Relaxed structures from a DFT study of the aqueous cleavage of the Ge-O bond of GeF3-OGe(OH)3 (a cluster model of GeO2) by H2O2 (keeping its O-O bond); 3 further explicit waters

They can include metastable forms and fragments. Learned potentials proposed many of the starting structures.

The reactants' complex (3 F, 2 Ge, 11 H and 9 O atoms, singlet), relaxed in B3LYP-D4 in a continuum of water:
25
pbc="F F F"
O -0.884 2.602 -0.113
Ge -1.551 1.167 -0.872
O -0.764 0.568 -2.318
O -3.24 1.401 -1.318
O -1.455 -0.126 0.42
Ge -1.977 -1.766 0.446
F -3.61 -2.02 -0.064
F -1.84 -2.405 2.045
F -1.02 -2.818 -0.557
O 2.002 -2.323 0.891
O 1.803 -2.218 -0.529
O 1.827 0.307 -1.773
O 1.74 2.139 0.33
O 1.015 0.01 1.856
H 0.095 2.519 0.055
H 0.223 0.45 -2.166
H -3.779 1.756 -0.591
H 1.654 -1.455 1.237
H 0.896 -2.562 -0.653
H 1.882 -0.544 -1.286
H 1.934 0.998 -1.084
H 1.644 1.458 1.039
H 2.366 2.802 0.66
H 0.943 0.019 2.823
H 0.095 0.041 1.522

The products' complex (3 F, 2 Ge, 11 H and 9 O atoms, singlet), relaxed in B3LYP-D4 in a continuum of water:
25
pbc="F F F"
O -4.37 -0.915 0.811
Ge -2.674 -0.585 0.458
O -2.043 0.671 1.517
O -1.793 -2.134 0.626
O -2.348 -0.05 -1.21
Ge 1.828 -0.326 0.407
F 2.608 -0.342 2.038
F 3.108 -1.455 -0.203
F 0.604 0.875 1.035
O 1.001 -0.521 -1.258
O 0.231 0.6 -1.724
O 2.959 1.207 -0.085
O 0.784 -1.886 1.062
O 1.62 2.912 -1.412
H -4.913 -0.109 0.836
H -1.075 0.791 1.38
H -2.143 -2.703 1.334
H 0.899 -2.036 2.017
H 3.761 0.938 -0.565
H -2.642 -0.689 -1.883
H 2.499 1.951 -0.635
H -0.705 0.356 -1.501
H -0.203 -1.96 0.862
H 0.974 2.21 -1.664
H 2.033 3.2 -2.242

An intermediate (3 F, 2 Ge, 11 H and 9 O atoms, singlet), relaxed in B3LYP-D4 in a continuum of water:
25
pbc="F F F"
O 0.848 -2.586 -0.375
Ge -0.075 -1.636 0.828
O 0.003 -2.61 2.309
O -1.733 -1.492 0.188
O 0.573 -0.052 1.136
Ge 0.665 1.549 0.275
F -0.325 0.924 -1.147
F 1.675 2.227 1.61
F 0.783 3.144 -0.586
O 0.746 -0.7 -3.019
O 1.914 -1.022 -2.241
O -0.956 2.195 1.155
O -3.033 0.771 0.916
O 2.343 1.007 -0.654
H 0.261 -0.075 -2.427
H -0.323 -2.129 3.088
H -2.205 -2.341 0.171
H 1.511 -3.166 0.037
H 1.571 -1.7 -1.588
H -1.171 3.116 0.924
H 2.751 1.739 -1.149
H -1.824 1.63 1.039
H -2.663 -0.099 0.623
H 2.252 0.227 -1.295
H -3.587 1.078 0.181

An intermediate (3 F, 2 Ge, 11 H and 9 O atoms, singlet), relaxed in B3LYP-D4 in a continuum of water:
25
pbc="F F F"
O -2.267 -0.637 -0.111
Ge -0.87 -1.63 -0.595
O -0.195 -0.832 -2.038
O -1.265 -3.33 -0.881
O 0.151 -1.615 0.825
Ge 1.775 -0.967 1.165
F 1.117 -0.128 2.673
F 2.769 -1.981 2.222
F 2.533 -1.76 -0.298
O -1.636 1.448 1.458
O -1.389 0.86 2.745
O 2.365 0.653 0.629
O 0.473 2.379 0.244
O -0.011 1.887 -2.19
H -2.913 -0.48 -0.821
H 0.526 -1.327 -2.461
H -1.823 -3.46 -1.666
H -1.937 0.681 0.894
H -0.465 0.513 2.67
H 2.861 0.574 -0.204
H -0.325 2.035 0.769
H 1.245 1.745 0.438
H 0.245 2.232 -0.762
H -0.858 2.238 -2.507
H -0.108 0.903 -2.198

An intermediate (3 F, 2 Ge, 11 H and 9 O atoms, singlet), relaxed in B3LYP-D4 in a continuum of water:
25
pbc="F F F"
O -1.072 -1.242 0.133
Ge 0.055 -0.46 1.252
O 0.357 1.239 0.83
O -0.558 -0.684 2.894
O 1.597 -1.313 1.096
Ge 2.711 -1.78 -0.178
F 4.034 -2.279 0.915
F 3.722 -0.529 -0.903
F 2.564 -3.411 -0.821
O 1.532 -1.255 -1.75
O 0.339 -2.001 -2.013
O 0.979 1.159 -1.833
O -1.975 2.625 0.918
O -2.97 0.481 -0.556
H -1.827 -0.633 -0.133
H -0.463 1.795 0.915
H -0.035 -0.207 3.561
H 1.275 -0.212 -1.836
H -0.265 -1.755 -1.25
H 0.178 1.335 -2.352
H 0.733 1.332 -0.888
H -1.97 3.496 0.489
H -2.358 2.776 1.797
H -3.858 0.241 -0.251
H -2.725 1.282 -0.037

An intermediate (3 F, 2 Ge, 11 H and 9 O atoms, singlet), relaxed in B3LYP-D4 in a continuum of water:
25
pbc="F F F"
O 0.824 1.572 1.124
Ge 0.269 1.775 -0.571
O 0.451 3.498 -0.913
O 1.282 0.824 -1.648
O -1.435 1.327 -0.674
Ge -2.455 -0.036 -0.179
F -2.148 -1.605 -1.008
F -3.703 0.29 -1.441
F -3.672 0.375 1.052
O -1.152 0.034 2.311
O -1.363 -0.813 1.166
O 2.623 -0.478 1.414
O 0.45 -1.775 -1.931
O 0.804 -2.067 0.632
H 0.933 2.415 1.598
H 0.208 3.728 -1.825
H 0.963 -0.102 -1.787
H -0.526 -1.835 -1.911
H -0.066 -1.583 0.882
H 2.871 -0.623 2.341
H 2.097 0.357 1.404
H 0.754 -2.362 -2.641
H -0.396 0.604 2.021
H 0.807 -2.057 -0.378
H 1.582 -1.464 0.959

An intermediate (3 F, 2 Ge, 11 H and 9 O atoms, singlet), relaxed in B3LYP-D4 in a continuum of water:
25
pbc="F F F"
O -1.561 1.956 0.595
Ge -1.912 0.35 1.331
O -2.865 -0.671 0.242
O -3.001 0.537 2.715
O -0.344 -0.249 1.804
Ge 0.847 -1.401 1.035
F 1.704 -1.72 2.589
F 2.085 -2.399 0.108
F -0.208 -2.86 1.198
O 3.083 -0.027 -0.177
O 1.891 0.161 0.627
O -0.118 -1.218 -0.79
O 0.753 2.058 -0.54
O 0.643 0.534 -2.68
H -2.332 2.389 0.191
H -2.292 -1.023 -0.463
H -2.656 1.153 3.381
H 3.076 -0.996 -0.335
H 0.669 1.658 -1.456
H -0.227 -2.079 -1.228
H 1.496 0.395 -3.123
H 1.236 1.296 0.001
H -0.186 2.099 -0.15
H 0.231 -0.59 -1.483
H -0.01 0.647 -3.39

An intermediate (3 F, 2 Ge, 11 H and 9 O atoms, singlet), relaxed in B3LYP-D4 in a continuum of water:
25
pbc="F F F"
O 0.734 -2.946 0.291
Ge -0.128 -1.552 0.95
O -1.603 -2.133 1.731
O 1.103 -0.813 1.971
O -0.58 -0.525 -0.491
Ge -1.365 1.283 -0.264
F -2.003 2.943 0.022
F -1.175 1.504 -2.035
F -3.008 0.561 -0.418
O -1.38 0.771 1.571
O -0.43 1.504 2.368
O 2.413 0.726 -1.065
O 0.449 2.025 -0.064
O 0.867 -1.01 -2.6
H 0.173 -3.511 -0.266
H -2.117 -1.387 2.088
H 0.783 0.014 2.384
H 1.231 1.474 -0.451
H 2.014 0.065 -1.673
H -0.072 -0.729 -1.345
H 2.849 0.203 -0.373
H -1 2.03 2.959
H 0.618 2.146 0.894
H 1.094 -1.945 -2.73
H 0.53 -0.696 -3.455

An intermediate (3 F, 2 Ge, 11 H and 9 O atoms, singlet), relaxed in B3LYP-D4 in a continuum of water:
25
pbc="F F F"
O -0.83 2.213 -1.835
Ge -1.5 0.886 -0.906
O -3.186 1.132 -0.457
O -1.413 -0.716 -1.684
O -0.433 0.697 0.539
Ge 1.639 0.974 0.708
F 1.372 0.09 2.27
F 3.418 1.153 1.007
F 1.247 2.553 1.496
O 1.882 -0.83 0
O 2.337 -0.839 -1.368
O -0.103 -2.341 -0.088
O 1.632 1.749 -0.954
O -1.354 -1.364 2.021
H 0.149 2.218 -1.631
H -3.367 2.039 -0.157
H -2.169 -0.934 -2.255
H 1.992 1.094 -1.581
H -0.775 0.021 1.189
H 0.763 -1.732 -0.026
H -0.661 -1.882 -0.788
H 3.286 -1.038 -1.269
H -1.013 -1.51 2.918
H -0.595 -2.161 0.769
H -2.317 -1.473 2.08

An intermediate (3 F, 2 Ge, 11 H and 9 O atoms, singlet), relaxed in B3LYP-D4 in a continuum of water:
25
pbc="F F F"
O 1.443 -0.275 2.234
Ge 0.779 -1.372 1.029
O 1.584 -1.262 -0.565
O 1.032 -3.035 1.572
O -0.936 -1.13 0.702
Ge -2.043 0.141 0.192
F -3.501 -0.901 0.319
F -2.704 1.193 1.455
F -2.345 0.277 -1.562
O -0.406 -0.61 -3.343
O -0.04 -1.871 -2.753
O -0.762 1.556 -0.084
O 1.111 1.182 -1.773
O 0.401 2.272 2.16
H 1.074 0.641 2.203
H 2.478 -1.642 -0.577
H 0.822 -3.155 2.514
H -1.208 -0.357 -2.836
H 0.557 -1.618 -2.005
H -0.017 1.413 -0.791
H -0.216 2.485 2.88
H 1.542 0.422 -1.326
H 0.658 0.746 -2.527
H -0.329 1.887 0.761
H 1.026 3.014 2.122

An intermediate (3 F, 2 Ge, 11 H and 9 O atoms, singlet), relaxed in B3LYP-D4 in a continuum of water:
25
pbc="F F F"
O -0.975 2.616 -1.545
Ge -1.268 0.985 -0.951
O -2.977 0.729 -0.612
O -0.748 -0.339 -2.016
O -0.321 0.707 0.565
Ge 1.679 0.897 0.687
F 1.519 -0.142 2.15
F 3.479 0.887 0.797
F 1.471 2.416 1.62
O 1.807 -0.981 -0.198
O 1.825 -1.077 -1.625
O 0.148 -2.702 0.589
O 1.581 1.71 -0.936
O -1.468 -1.044 2.114
H -0.002 2.74 -1.53
H -3.379 1.453 -0.103
H -1.052 -0.242 -2.935
H 2.025 1.191 -1.626
H -0.757 0.072 1.224
H 1.109 -1.698 0.127
H -0.356 -3.063 -0.157
H 0.89 -0.838 -1.879
H -1.286 -1.001 3.067
H -0.51 -2.223 1.145
H -2.436 -1.052 2.028
